Relaxed structures from a DFT study of interstitial H near the interface of amorphous SiO2 on amorphous InGaZnO4

They can include metastable forms and reference structures, such as a clean host or a free molecule. Learned potentials proposed many of the starting structures, and made any amorphous part.

A periodic cell (Ga20HIn20O150Si35Zn20, charge -1), relaxed in r2SCAN:
246
Lattice="11 0 0 0 11 0 0 0 26.3236" pbc="T T T"
O 4.774 10.343 0.041
Si 9.322 10.096 0.105
O 7.631 10.006 0.166
O 9.784 0.575 0.379
O 6.749 1.924 0.409
O 1.557 7.522 0.506
Zn 8.868 2.166 0.624
O 4.653 3.766 0.582
Zn 0.486 5.816 0.567
Ga 6.295 0.193 0.743
O 2.176 2.547 0.733
O 2.129 10.479 0.821
In 5.41 5.829 0.949
O 9.591 6.061 0.994
O 6.67 7.49 1.151
O 10.002 9.075 1.193
In 8.656 7.574 1.946
Ga 0.919 8.751 1.918
Zn 3.016 3.916 2.002
In 1.944 1.049 2.215
O 9.056 3.308 2.154
O 1.099 4.786 2.179
O 6.085 10.813 2.503
O 4.303 5.435 2.696
Zn 4.665 9.398 2.717
Ga 10.71 3.667 2.833
O 2.715 8.484 2.831
O 10.957 7.528 3.11
O 6.004 2.885 3.164
O 0.748 10.273 3.172
O 0.444 2.05 3.264
O 3.553 10.961 3.344
O 3.148 2.568 3.473
Zn 7.874 2.566 3.463
Zn 3.681 7.027 3.746
O 8.156 8.556 3.702
Ga 5.582 4.555 3.794
Zn 7.471 10.329 3.844
O 7.041 5.679 3.918
Zn 0.834 5.964 3.876
In 5.084 1.236 4.048
Ga 2.287 9.867 4.145
O 8.576 0.899 4.184
O 5.139 8.253 4.281
O 10.406 4.598 4.47
In 10.661 0.655 4.621
In 9.962 8.24 4.828
Zn 6.851 7.44 4.895
O 2.428 6.188 4.967
Ga 2.589 2.231 5.207
O 6.255 10.913 5.306
O 1.745 0.593 5.423
In 8.438 4.97 5.379
O 4.802 4.601 5.469
O 7.333 3.179 5.565
O 2.645 9.069 5.723
O 10.197 9.996 5.811
O 8.625 6.978 5.916
O 4.269 1.877 5.969
Zn 5.086 9.37 5.97
O 0.217 7.115 6.15
In 7.986 1.229 6.317
O 10.181 1.937 6.251
O 1.919 3.593 6.326
Zn 10.922 3.733 6.252
Ga 3.192 5.011 6.283
Ga 1.948 7.562 6.506
Ga 5.697 3.51 6.737
O 6.213 7.971 6.957
O 9.525 4.794 7.301
In 2.072 10.558 7.286
O 3.123 6.444 7.455
Ga 9.982 6.691 7.506
O 6.211 1.849 7.587
O 4.271 10.142 7.595
Ga 4.606 0.96 7.744
O 6.629 4.903 7.694
Zn 9.949 9.965 7.736
O 7.948 10.67 7.866
O 4.098 3.984 7.953
Ga 7.469 8.826 8.006
Zn 5.427 6.529 8.127
O 1.634 8.679 8.198
Zn 10.532 1.771 8.255
O 9.216 8.216 8.316
O 0.364 0.048 8.445
O 2.851 1.313 8.372
O 8.644 2.21 8.375
Ga 2.517 3.12 8.505
Ga 8.035 3.983 8.57
O 0.344 6.231 8.811
O 0.688 3.3 8.866
Ga 7.126 1.203 9.242
In 2.234 7.05 9.393
O 4.377 7.473 9.563
O 5.191 0.623 9.674
Ga 10.773 4.719 9.654
O 6.835 8.862 9.749
In 4.797 9.518 9.766
O 6.833 3.086 9.883
Zn 5.134 3.95 9.892
O 8.93 4.942 9.902
Zn 0.983 9.707 9.971
O 3.339 3.178 10.322
O 6.098 5.69 10.617
O 2.906 10.123 10.752
O 10.368 10.309 10.85
O 7.778 0.556 10.864
In 3.297 1.149 10.886
In 8.43 9.498 10.946
O 3.03 5.846 11.021
Ga 7.869 5.724 11.243
O 1.346 8.07 11.153
O 9.761 2.508 11.4
O 0.441 4.957 11.373
Ga 4.767 6.678 11.393
Zn 2.124 3.957 11.588
Ga 10.619 0.917 11.746
O 8.871 7.222 11.706
In 7.718 2.515 11.761
H 2.549 6.264 11.785
O 1.336 1.702 11.86
O 4.768 8.445 12.08
O 5.697 2.46 12.334
In 0.072 6.913 12.329
Zn 10.35 3.877 12.638
O 7.73 4.502 12.629
In 2.692 8.978 12.727
O 7.603 9.425 12.892
O 3.594 1.062 13.034
O 4.587 5.63 13.151
O 9.954 0.095 13.359
O 2.214 6.784 13.352
Si 5.093 1.49 13.528
O 2.442 4.094 13.511
Ga 5.765 9.163 13.545
O 5.927 0.093 13.637
Zn 8.503 7.841 13.617
Zn 7.924 0.182 13.672
O 10.22 5.535 13.695
O 10.4 8.418 13.67
O 1.369 10.222 13.776
In 6.022 4.144 13.902
Si 3.12 5.534 13.936
In 1.866 1.955 13.966
O 8.189 2.059 14.05
O 10.83 2.683 14.124
Si 10.822 9.92 14.112
O 6.608 7.708 14.447
O 4.065 9.198 14.522
O 5.106 2.48 14.78
Si 9.454 2.523 14.979
Si 9.746 5.44 15.231
O 9.081 4.006 15.55
O 3.371 5.636 15.532
O 8.637 6.633 15.463
O 6.364 5.237 15.558
Si 6.976 6.681 15.659
O 10.332 10.033 15.673
O 2.099 1.975 15.95
Si 4.047 9.669 16.088
O 9.726 1.543 16.235
O 0.028 5.668 16.168
O 5.37 10.579 16.282
O 2.733 10.484 16.531
O 7.888 10.753 16.5
Si 9.492 0 16.653
Si 3.564 5.095 17.048
Si 2.463 0.982 17.133
O 4.381 3.725 17.074
O 6.634 7.342 17.091
O 4.219 8.435 17.105
Si 6.497 0.175 17.25
O 6.306 1.775 17.403
O 2.072 4.913 17.679
Si 0.565 5.492 17.666
Si 4.954 2.511 17.943
Si 5.239 7.474 17.905
O 3.782 1.399 18.004
O 4.417 6.093 18.009
O 1.267 0.934 18.221
O 9.939 10.736 18.176
O 0.554 6.987 18.3
O 10.566 4.535 18.513
O 6.439 10.525 18.734
Si 10.921 0.693 19.046
O 10.071 2.048 19.296
O 5.712 8.069 19.347
O 5.345 3.075 19.421
O 2.587 8.106 19.614
Si 1.145 7.375 19.738
Si 10.332 3.557 19.779
Si 5.85 9.599 19.912
O 4.325 9.964 20.344
O 3.118 3.997 20.439
O 0.282 0.018 20.46
O 0.154 8.387 20.518
O 1.338 6.019 20.58
O 0.653 3.505 20.698
Si 4.701 3.839 20.674
O 9.1 4.087 20.704
O 5.263 5.352 20.865
Si 3.322 8.819 20.879
Si 1.775 4.565 21.105
Si 0.6 9.717 21.346
O 6.719 9.774 21.253
O 4.048 7.651 21.749
O 2.17 9.569 21.729
O 4.959 3.001 22.029
Si 5.023 6.401 22.075
Si 8.817 3.958 22.294
O 6.488 6.958 22.411
O 7.534 3.024 22.552
O 1.933 4.718 22.697
O 10.818 9.827 22.73
O 8.901 8.039 22.835
Si 6.746 10.357 22.786
O 6.065 0.824 22.875
Si 6.099 2.423 23.014
O 10.159 3.418 23.011
O 8.541 5.411 23.005
O 8.326 10.602 23.103
Si 7.857 6.88 23.227
O 4.386 5.563 23.332
Si 9.426 9.47 23.424
O 6.084 9.347 23.832
Si 2.928 5.086 23.905
O 5.761 2.88 24.529
Si 10.581 3.456 24.584
O 2.372 6.395 24.697
O 0.757 2.376 24.82
O 2.979 3.734 24.804
O 7.589 6.929 24.83
O 9.691 9.401 25.004
O 3.006 0.959 25.123
O 2.845 9.126 25.077
O 10.923 4.953 25.154
O 9.152 3.189 25.341
Si 2.261 2.401 25.444
In 8.716 5.282 25.669
Si 2.763 7.612 25.705
In 6.198 8.475 25.659
Si 3.171 10.514 25.903
Si 5.952 3.231 26.102
O 4.312 7.303 26.182
O 6.873 4.578 26.293

A periodic cell (Ga20HIn20O150Si35Zn20, charge -1), relaxed in r2SCAN:
246
Lattice="11 0 0 0 11 0 0 0 26.3236" pbc="T T T"
O 4.775 10.351 0.041
Si 9.325 10.101 0.104
O 7.635 10.013 0.164
O 9.787 0.58 0.381
O 6.753 1.933 0.416
O 1.561 7.529 0.51
Zn 8.874 2.172 0.63
O 4.651 3.772 0.585
Zn 0.49 5.823 0.565
Ga 6.298 0.2 0.74
O 2.171 2.551 0.733
O 2.132 10.483 0.824
In 5.413 5.838 0.95
O 9.597 6.07 0.997
O 6.678 7.495 1.153
O 10.006 9.079 1.19
Ga 0.922 8.762 1.921
Zn 3.024 3.923 1.998
In 8.663 7.58 1.957
In 1.948 1.054 2.217
O 9.071 3.322 2.154
O 1.11 4.799 2.179
O 6.085 10.824 2.501
O 4.312 5.45 2.699
Zn 4.661 9.412 2.715
Ga 10.722 3.682 2.839
O 2.713 8.495 2.838
O 10.959 7.54 3.117
O 6.015 2.908 3.163
O 0.749 10.286 3.175
O 0.461 2.068 3.276
O 3.553 10.968 3.356
O 3.16 2.575 3.464
Zn 7.884 2.592 3.466
O 8.166 8.575 3.708
Ga 5.599 4.58 3.794
Zn 3.683 7.039 3.752
Zn 7.48 10.349 3.836
O 7.06 5.703 3.916
Zn 0.849 5.98 3.875
In 5.088 1.255 4.035
O 8.584 0.92 4.179
Ga 2.284 9.874 4.157
O 5.141 8.271 4.278
O 10.421 4.617 4.475
In 10.666 0.671 4.624
In 9.972 8.255 4.839
Zn 6.858 7.46 4.894
O 2.434 6.204 4.973
Ga 2.589 2.241 5.197
O 6.265 10.938 5.296
O 1.747 0.605 5.428
In 8.458 4.999 5.387
O 4.82 4.632 5.469
O 7.353 3.212 5.557
O 2.616 9.075 5.74
O 10.2 10.015 5.817
O 8.631 7.002 5.929
O 4.271 1.894 5.952
Zn 5.099 9.396 5.952
O 10.184 1.96 6.25
O 0.219 7.136 6.177
In 7.992 1.255 6.308
O 1.935 3.605 6.321
Zn 10.937 3.754 6.262
Ga 3.203 5.03 6.279
Ga 1.945 7.571 6.552
Ga 5.718 3.547 6.735
O 6.224 7.997 6.938
O 9.545 4.82 7.317
In 2.075 10.569 7.293
O 3.082 6.425 7.484
Ga 9.989 6.718 7.533
O 6.225 1.882 7.566
O 4.277 10.18 7.56
Ga 4.612 0.999 7.711
O 6.659 4.934 7.691
Zn 9.945 10.001 7.741
O 4.125 3.991 7.944
O 7.95 10.697 7.852
Ga 7.481 8.853 7.981
Zn 5.488 6.554 8.15
Zn 10.539 1.791 8.251
O 9.219 8.247 8.325
O 1.67 8.686 8.253
O 0.371 0.069 8.45
O 2.858 1.337 8.364
O 8.651 2.227 8.381
Ga 2.527 3.149 8.486
Ga 8.047 3.999 8.578
O 0.695 3.332 8.828
O 0.324 6.293 8.877
Ga 7.121 1.223 9.234
In 2.268 7.034 9.461
O 4.415 7.522 9.516
O 5.205 0.651 9.637
Ga 10.787 4.73 9.65
O 6.832 8.881 9.72
In 4.805 9.554 9.698
O 6.828 3.107 9.881
Zn 5.13 3.995 9.885
O 8.944 4.938 9.922
Zn 0.978 9.683 9.954
O 3.336 3.198 10.307
O 6.114 5.726 10.598
O 2.924 10.149 10.69
In 3.27 1.184 10.836
O 10.347 10.253 10.823
O 7.789 0.561 10.852
In 8.402 9.492 10.937
O 3.096 5.899 11.025
Ga 7.862 5.71 11.252
Ga 4.748 6.698 11.348
O 1.386 8.118 11.26
O 9.784 2.495 11.389
O 0.471 4.969 11.364
Zn 2.28 4.187 11.567
Ga 10.592 0.871 11.704
In 7.741 2.521 11.744
O 8.854 7.221 11.708
O 1.322 1.558 11.84
O 4.753 8.444 12.093
In 10.989 6.934 12.241
O 5.722 2.406 12.332
H 2.5 6.519 12.368
Zn 10.463 3.839 12.621
O 7.739 4.489 12.63
In 2.735 9.196 12.677
O 7.597 9.396 12.887
O 3.614 0.962 12.983
O 4.647 5.512 13.186
O 9.922 0.067 13.333
O 2.298 6.656 13.353
Si 5.094 1.439 13.509
O 2.482 3.986 13.509
Zn 8.509 7.845 13.642
Ga 5.762 9.128 13.555
O 5.935 0.05 13.664
Zn 7.912 0.172 13.659
O 10.266 5.526 13.668
O 10.422 8.409 13.674
O 1.352 10.284 13.821
In 1.851 1.835 13.916
In 6.09 4.061 13.937
O 8.181 2.057 14.041
Si 3.216 5.373 13.973
O 10.841 2.642 14.115
Si 10.803 9.921 14.114
O 6.596 7.69 14.474
O 4.039 9.2 14.52
O 5.08 2.426 14.765
Si 9.458 2.512 14.96
Si 9.772 5.432 15.197
O 8.649 6.618 15.426
O 9.099 4.002 15.517
O 6.391 5.196 15.577
O 3.359 5.586 15.56
Si 6.988 6.647 15.664
O 10.302 10.028 15.669
O 2.131 1.904 15.9
Si 4.035 9.635 16.097
O 9.708 1.539 16.228
O 0.038 5.655 16.16
O 5.348 10.556 16.299
O 7.869 10.745 16.497
O 2.718 10.422 16.577
Si 9.471 -0.001 16.652
Si 2.455 0.946 17.121
O 4.365 3.691 17.089
Si 3.558 5.064 17.083
O 6.66 7.292 17.109
O 4.24 8.375 17.076
Si 6.482 0.156 17.254
O 6.288 1.755 17.411
O 2.062 4.902 17.707
Si 0.553 5.481 17.666
Si 5.256 7.437 17.907
O 3.762 1.367 18.011
Si 4.934 2.478 17.961
O 4.427 6.06 18.028
O 1.239 0.946 18.189
O 9.919 10.735 18.175
O 0.536 6.979 18.294
O 10.549 4.527 18.509
O 6.439 10.508 18.738
Si 10.91 0.693 19.036
O 10.058 2.043 19.302
O 5.714 8.052 19.345
O 5.323 3.044 19.438
O 2.574 8.094 19.602
Si 1.127 7.371 19.731
Si 10.322 3.553 19.78
Si 5.845 9.583 19.913
O 4.317 9.945 20.334
O 0.294 0.016 20.443
O 3.112 4.011 20.448
O 0.14 8.389 20.506
O 1.315 6.02 20.582
O 0.646 3.505 20.695
Si 4.692 3.829 20.685
O 9.09 4.085 20.706
O 5.277 5.334 20.871
Si 3.313 8.803 20.868
Si 1.762 4.569 21.11
Si 0.595 9.716 21.335
O 6.708 9.764 21.257
O 4.04 7.632 21.733
O 2.163 9.552 21.722
O 4.941 2.993 22.043
Si 5.023 6.391 22.072
Si 8.807 3.958 22.296
O 6.482 6.96 22.415
O 7.521 3.027 22.553
O 1.919 4.725 22.701
O 10.81 9.834 22.717
O 8.897 8.041 22.836
Si 6.739 10.355 22.788
O 6.059 0.822 22.876
Si 6.09 2.42 23.02
O 10.149 3.418 23.012
O 8.535 5.413 23.002
O 8.32 10.603 23.1
Si 7.854 6.882 23.228
O 4.38 5.558 23.329
Si 9.423 9.473 23.42
O 6.08 9.347 23.835
Si 2.921 5.088 23.906
O 5.757 2.876 24.537
Si 10.575 3.461 24.585
O 2.373 6.399 24.701
O 0.752 2.38 24.818
O 2.974 3.737 24.804
O 7.589 6.931 24.831
O 9.694 9.412 24.999
O 3.001 0.962 25.123
O 2.846 9.131 25.078
O 10.92 4.957 25.153
O 9.149 3.195 25.344
Si 2.256 2.404 25.444
In 8.717 5.288 25.677
Si 2.765 7.618 25.708
In 6.203 8.479 25.663
Si 3.172 10.519 25.903
Si 5.952 3.236 26.108
O 4.315 7.311 26.183
O 6.871 4.584 26.294

A periodic cell (Ga20HIn20O150Si35Zn20, charge +1), relaxed in r2SCAN:
246
Lattice="11 0 0 0 11 0 0 0 26.3236" pbc="T T T"
Si 9.317 10.095 0.09
O 4.73 10.299 0.103
O 7.624 9.985 0.18
O 9.777 0.565 0.411
O 6.719 1.895 0.407
Zn 0.47 5.799 0.497
O 1.561 7.492 0.524
Zn 8.83 2.146 0.569
O 4.643 3.76 0.564
Ga 6.273 0.164 0.739
O 2.163 2.509 0.71
O 2.073 10.423 0.823
In 5.426 5.804 0.893
O 9.572 6.049 0.959
O 6.654 7.478 1.146
O 10.009 9.068 1.17
Zn 3.034 3.876 1.946
In 8.649 7.581 1.883
Ga 0.924 8.78 1.869
O 9.048 3.267 2.117
O 1.079 4.737 2.109
In 1.914 1.035 2.183
O 6.066 10.814 2.511
O 4.341 5.421 2.655
Zn 4.638 9.422 2.708
Ga 10.691 3.635 2.792
O 2.72 8.503 2.834
O 6.004 2.865 3.149
O 10.956 7.553 3.08
O 0.724 10.277 3.169
O 0.465 2.056 3.297
O 3.531 10.973 3.342
O 3.162 2.545 3.43
Zn 7.867 2.55 3.42
Zn 3.721 7.017 3.636
O 8.14 8.559 3.648
Zn 0.789 5.933 3.718
Ga 5.599 4.539 3.77
Zn 7.461 10.334 3.833
O 7.038 5.681 3.906
In 5.061 1.244 4.052
Ga 2.264 9.897 4.143
O 8.553 0.908 4.179
O 5.126 8.264 4.288
O 10.343 4.617 4.394
In 10.634 0.653 4.616
O 2.411 6.124 4.786
In 9.938 8.255 4.775
Zn 6.851 7.452 4.861
Ga 2.537 2.197 5.146
O 6.253 10.93 5.303
O 1.711 0.557 5.433
O 4.812 4.587 5.427
In 8.411 4.974 5.378
O 7.305 3.197 5.559
O 2.587 9.078 5.718
O 10.088 10.006 5.781
O 8.628 6.982 5.869
O 4.202 1.84 5.961
Zn 5.105 9.382 5.982
O 1.819 3.612 6.097
O 0.207 7.17 6.104
Ga 1.98 7.436 6.134
O 10.145 1.961 6.217
Zn 10.882 3.756 6.171
Ga 3.166 4.915 6.203
In 7.966 1.268 6.311
Ga 5.655 3.542 6.764
O 6.27 8.008 6.941
O 3.122 6.485 7.21
O 9.535 4.822 7.269
In 2.069 10.539 7.312
Ga 9.998 6.712 7.468
O 6.173 1.9 7.598
O 4.249 10.166 7.569
O 6.644 4.91 7.687
Zn 9.969 9.994 7.721
Ga 4.59 0.974 7.759
O 3.939 4.016 7.789
O 7.931 10.72 7.864
Ga 7.492 8.88 8.007
Zn 10.544 1.845 8.218
Zn 5.624 6.524 8.184
O 8.64 2.235 8.342
O 9.232 8.242 8.26
O 0.34 0.116 8.407
O 1.64 8.773 8.37
O 2.852 1.327 8.469
Ga 2.561 3.147 8.626
Ga 8.014 3.982 8.609
O 0.375 6.258 8.752
O 0.726 3.361 8.859
In 2.372 6.988 9.08
Ga 7.142 1.192 9.249
O 4.479 7.503 9.429
Ga 10.785 4.787 9.647
O 5.21 0.605 9.668
O 6.868 8.87 9.751
In 4.812 9.528 9.813
O 6.896 3.056 9.929
O 8.93 4.984 9.889
Zn 1 9.66 9.984
O 3.363 3.205 10.411
Zn 5.25 3.751 10.571
O 6.067 5.661 10.682
O 2.902 10.078 10.804
O 7.827 0.523 10.85
In 3.148 1.128 10.881
O 2.96 6.036 10.851
O 10.394 10.199 10.861
In 8.432 9.456 11.012
Ga 7.864 5.715 11.28
Ga 4.665 6.675 11.339
H 2.017 7.228 11.276
O 1.359 7.996 11.324
O 9.787 2.458 11.383
O 0.407 4.996 11.379
Zn 2.266 4.346 11.555
O 8.843 7.218 11.747
Ga 10.582 0.829 11.751
In 7.777 2.444 11.834
O 1.28 1.568 11.871
O 4.751 8.442 12.055
O 5.667 2.497 12.237
In 0.093 6.838 12.542
Zn 10.452 3.801 12.612
O 7.678 4.467 12.629
In 2.72 9.001 12.862
O 7.588 9.419 12.943
O 3.569 1.107 12.995
O 4.502 5.613 13.086
O 9.902 0.038 13.362
Si 5.073 1.52 13.458
O 2.347 4.162 13.487
O 2.159 6.871 13.521
Ga 5.761 9.153 13.536
O 5.902 0.123 13.555
O 10.144 5.438 13.718
Zn 8.469 7.813 13.659
O 10.36 8.395 13.723
Zn 7.889 0.137 13.832
O 1.334 10.206 13.805
In 1.847 1.999 13.937
In 6.002 4.213 13.935
Si 3.067 5.579 13.951
O 8.176 2.034 14.053
O 10.805 2.656 14.136
Si 10.793 9.9 14.149
O 6.57 7.681 14.451
O 4.089 9.209 14.532
O 5.122 2.514 14.702
Si 9.434 2.508 15
Si 9.702 5.399 15.271
O 3.415 5.603 15.525
O 8.611 6.615 15.475
O 9.031 3.971 15.59
O 6.335 5.248 15.607
Si 6.953 6.692 15.693
O 10.317 10.021 15.704
O 2.139 1.988 15.908
Si 4.047 9.678 16.11
O 9.715 1.526 16.243
O 0.007 5.649 16.163
O 5.373 10.585 16.26
O 2.724 10.49 16.509
O 7.872 10.754 16.469
Si 9.478 10.99 16.681
Si 2.45 0.994 17.109
O 4.386 3.708 17.075
Si 3.57 5.078 17.052
O 6.622 7.372 17.11
O 4.211 8.442 17.118
Si 6.488 0.168 17.256
O 6.291 1.764 17.41
O 2.067 4.902 17.654
Si 0.563 5.49 17.663
Si 5.222 7.474 17.927
O 3.759 1.39 18.003
Si 4.939 2.498 17.961
O 4.413 6.087 18.008
O 1.218 0.953 18.154
O 9.901 10.738 18.206
O 0.565 6.989 18.282
O 10.558 4.541 18.507
O 6.43 10.497 18.727
Si 10.909 0.709 19.041
O 10.052 2.058 19.296
O 5.327 3.059 19.436
O 5.69 8.057 19.371
O 2.586 8.102 19.619
Si 1.135 7.384 19.729
Si 10.315 3.568 19.775
Si 5.836 9.591 19.923
O 0.319 0.042 20.442
O 3.098 4.017 20.422
O 4.315 9.963 20.358
O 0.143 8.409 20.49
O 1.308 6.03 20.584
O 0.633 3.513 20.696
Si 4.675 3.84 20.675
O 9.079 4.109 20.695
O 5.252 5.346 20.873
Si 3.31 8.816 20.89
Si 1.754 4.575 21.096
Si 0.595 9.73 21.328
O 6.71 9.764 21.262
O 2.155 9.559 21.741
O 4.031 7.646 21.766
O 4.914 3.004 22.037
Si 5.007 6.396 22.079
Si 8.793 3.954 22.278
O 6.472 6.957 22.421
O 7.502 3.03 22.53
O 1.92 4.713 22.692
O 10.787 9.848 22.7
O 8.888 8.035 22.843
Si 6.718 10.359 22.788
O 6.036 0.823 22.862
Si 6.072 2.421 22.993
O 10.134 3.394 22.985
O 8.527 5.397 23.036
O 8.293 10.599 23.126
Si 7.844 6.876 23.224
O 4.377 5.556 23.347
Si 9.41 9.476 23.408
O 6.038 9.367 23.847
Si 2.924 5.047 23.897
O 5.752 2.869 24.521
Si 10.561 3.421 24.551
O 2.361 6.324 24.746
O 0.733 2.339 24.805
O 2.972 3.679 24.779
O 7.569 6.923 24.834
O 9.689 9.413 24.991
O 2.978 0.903 25.132
O 10.899 4.92 25.127
O 2.83 9.08 25.082
O 9.127 3.165 25.307
Si 2.24 2.357 25.414
In 8.708 5.261 25.615
In 6.191 8.459 25.639
Si 2.759 7.568 25.709
Si 3.139 10.463 25.908
Si 5.942 3.207 26.085
O 4.313 7.283 26.186
O 6.882 4.541 26.301

A periodic cell (Ga20HIn20O150Si35Zn20, charge +1), relaxed in r2SCAN:
246
Lattice="11 0 0 0 11 0 0 0 26.3236" pbc="T T T"
Si 9.318 10.104 0.101
O 4.742 10.311 0.089
O 7.624 9.992 0.18
O 9.77 0.572 0.443
O 6.723 1.915 0.425
O 1.555 7.504 0.523
Zn 8.846 2.168 0.601
O 4.642 3.777 0.584
Zn 0.465 5.811 0.552
Ga 6.28 0.178 0.736
O 2.158 2.534 0.731
O 2.091 10.442 0.835
In 5.407 5.824 0.921
O 9.564 6.057 0.983
O 6.646 7.495 1.154
O 10.007 9.065 1.174
In 8.639 7.59 1.898
Ga 0.92 8.767 1.888
Zn 3.024 3.902 1.971
O 9.067 3.289 2.15
In 1.917 1.042 2.2
O 1.095 4.783 2.179
O 6.059 10.817 2.506
O 4.316 5.45 2.686
Zn 4.626 9.414 2.691
Ga 10.707 3.671 2.833
O 2.718 8.491 2.838
O 10.967 7.542 3.105
O 6.001 2.887 3.164
O 0.728 10.276 3.177
O 0.474 2.076 3.317
O 3.166 2.551 3.438
Zn 7.866 2.577 3.439
O 3.524 10.961 3.356
Zn 3.681 7.027 3.742
O 8.153 8.568 3.666
Ga 5.581 4.561 3.784
Zn 0.838 5.969 3.849
Zn 7.459 10.34 3.824
O 7.038 5.687 3.91
In 5.056 1.246 4.029
O 8.554 0.914 4.176
Ga 2.263 9.865 4.151
O 5.133 8.274 4.275
O 10.358 4.633 4.444
In 10.637 0.655 4.611
In 9.956 8.243 4.798
Zn 6.847 7.457 4.854
O 2.415 6.21 4.961
Ga 2.54 2.22 5.154
O 6.25 10.937 5.293
O 1.71 0.579 5.433
O 4.796 4.627 5.442
In 8.409 4.99 5.393
O 7.317 3.207 5.557
O 2.603 9.073 5.735
O 10.115 10.005 5.784
O 4.215 1.847 5.943
O 8.611 6.998 5.89
Zn 5.093 9.389 5.951
O 10.146 1.947 6.23
O 1.838 3.613 6.159
Zn 10.888 3.745 6.199
O 0.205 7.163 6.158
In 7.959 1.263 6.298
Ga 3.154 4.982 6.262
Ga 1.946 7.55 6.508
Ga 5.652 3.552 6.75
O 6.21 7.993 6.944
O 9.531 4.822 7.295
In 2.067 10.556 7.289
O 3.096 6.437 7.449
Ga 9.983 6.712 7.5
O 6.184 1.897 7.572
O 4.261 10.165 7.561
Ga 4.593 0.984 7.708
O 6.622 4.929 7.673
Zn 9.922 9.999 7.712
O 3.981 3.989 7.786
O 7.918 10.691 7.839
Ga 7.467 8.838 7.989
Zn 5.418 6.501 8.091
Zn 10.529 1.802 8.219
O 8.631 2.232 8.345
O 9.211 8.238 8.285
O 1.665 8.681 8.253
O 0.347 0.065 8.415
O 2.846 1.318 8.409
Ga 2.558 3.14 8.553
Ga 7.988 3.992 8.591
O 0.722 3.325 8.822
O 0.336 6.275 8.828
Ga 7.115 1.209 9.221
In 2.279 7.016 9.427
O 4.444 7.488 9.506
O 5.201 0.619 9.635
Ga 10.774 4.727 9.609
O 6.845 8.869 9.735
In 4.814 9.527 9.711
O 6.872 3.067 9.91
O 8.934 4.951 9.889
Zn 0.947 9.632 9.931
O 3.37 3.17 10.349
Zn 5.232 3.77 10.584
O 6.118 5.638 10.712
O 2.919 10.089 10.682
O 7.794 0.536 10.823
In 3.196 1.123 10.802
O 10.335 10.226 10.798
O 3.091 5.88 10.997
In 8.388 9.49 10.985
O 1.377 8.081 11.231
O 9.812 2.477 11.342
O 0.446 4.967 11.328
Ga 7.892 5.686 11.274
Ga 4.75 6.679 11.333
Zn 2.24 4.183 11.554
Ga 10.586 0.841 11.691
O 8.847 7.22 11.709
O 1.308 1.531 11.805
In 7.8 2.441 11.78
O 4.758 8.427 12.064
O 5.698 2.482 12.234
In 10.988 6.924 12.241
H 2.515 6.491 12.331
Zn 10.437 3.844 12.599
O 7.804 4.437 12.633
In 2.723 9.122 12.678
O 3.602 1.031 12.93
O 7.604 9.397 12.936
O 4.658 5.456 13.158
O 9.905 0.052 13.309
O 2.335 6.659 13.319
Si 5.087 1.482 13.428
O 5.923 0.088 13.536
O 2.456 3.989 13.482
Ga 5.754 9.131 13.54
O 10.277 5.529 13.657
Zn 8.515 7.834 13.664
O 10.428 8.405 13.653
Zn 7.894 0.133 13.819
O 1.351 10.272 13.765
In 1.838 1.839 13.898
O 8.174 2.043 14.03
In 6.17 4.092 13.988
Si 3.227 5.354 13.957
O 10.827 2.635 14.072
Si 10.805 9.918 14.092
O 6.568 7.673 14.454
O 4.037 9.211 14.479
O 5.139 2.447 14.695
Si 9.461 2.517 14.945
Si 9.778 5.44 15.19
O 8.649 6.63 15.4
O 9.085 4.009 15.475
O 3.37 5.574 15.535
O 6.4 5.217 15.622
O 10.309 10.036 15.644
Si 6.987 6.676 15.675
O 2.138 1.912 15.87
Si 4.036 9.643 16.068
O 9.719 1.545 16.203
O 0.036 5.649 16.154
O 5.361 10.56 16.226
O 7.867 10.77 16.414
O 2.716 10.433 16.529
Si 9.475 0.006 16.632
O 4.245 8.389 17.047
Si 2.444 0.949 17.098
O 4.37 3.683 17.064
Si 3.563 5.058 17.069
O 6.668 7.34 17.105
Si 6.476 0.153 17.216
O 6.275 1.748 17.389
O 2.067 4.897 17.683
Si 0.557 5.479 17.666
Si 5.252 7.452 17.898
O 3.75 1.363 17.989
Si 4.925 2.474 17.955
O 4.437 6.065 17.994
O 1.21 0.937 18.14
O 9.888 10.743 18.157
O 0.545 6.977 18.286
O 10.549 4.524 18.5
O 6.439 10.479 18.686
Si 10.895 0.695 19.019
O 10.047 2.047 19.287
O 5.697 8.051 19.341
O 5.312 3.041 19.428
O 2.578 8.089 19.598
Si 1.13 7.367 19.728
Si 10.313 3.554 19.775
Si 5.838 9.588 19.893
O 4.311 9.956 20.31
O 0.29 0.012 20.416
O 3.101 3.998 20.439
O 0.14 8.385 20.499
O 1.314 6.013 20.577
O 0.635 3.497 20.692
Si 4.681 3.829 20.677
O 9.085 4.095 20.706
O 5.254 5.339 20.86
Si 3.311 8.812 20.858
Si 1.753 4.56 21.103
O 6.696 9.779 21.24
Si 0.592 9.717 21.319
O 4.042 7.649 21.736
O 2.16 9.562 21.71
O 4.937 3.003 22.041
Si 5.009 6.395 22.064
Si 8.803 3.957 22.293
O 6.475 6.951 22.413
O 7.518 3.028 22.555
O 1.91 4.708 22.699
O 10.799 9.841 22.698
Si 6.724 10.361 22.774
O 6.044 0.826 22.879
O 8.89 8.039 22.853
Si 6.084 2.424 23.012
O 10.147 3.414 23.008
O 8.531 5.405 23.037
O 8.303 10.603 23.095
Si 7.843 6.88 23.227
O 4.367 5.562 23.329
Si 9.416 9.483 23.406
O 6.059 9.357 23.832
Si 2.917 5.063 23.897
O 5.755 2.879 24.537
Si 10.566 3.439 24.577
O 2.36 6.353 24.728
O 0.736 2.354 24.826
O 2.97 3.705 24.797
O 7.564 6.928 24.837
O 9.691 9.443 24.991
O 2.986 0.93 25.148
O 2.827 9.101 25.087
O 10.905 4.933 25.165
O 9.13 3.178 25.328
Si 2.243 2.381 25.436
In 8.706 5.274 25.634
In 6.186 8.468 25.639
Si 2.753 7.586 25.708
Si 3.145 10.484 25.914
Si 5.943 3.226 26.103
O 4.307 7.296 26.186
O 6.876 4.564 26.319
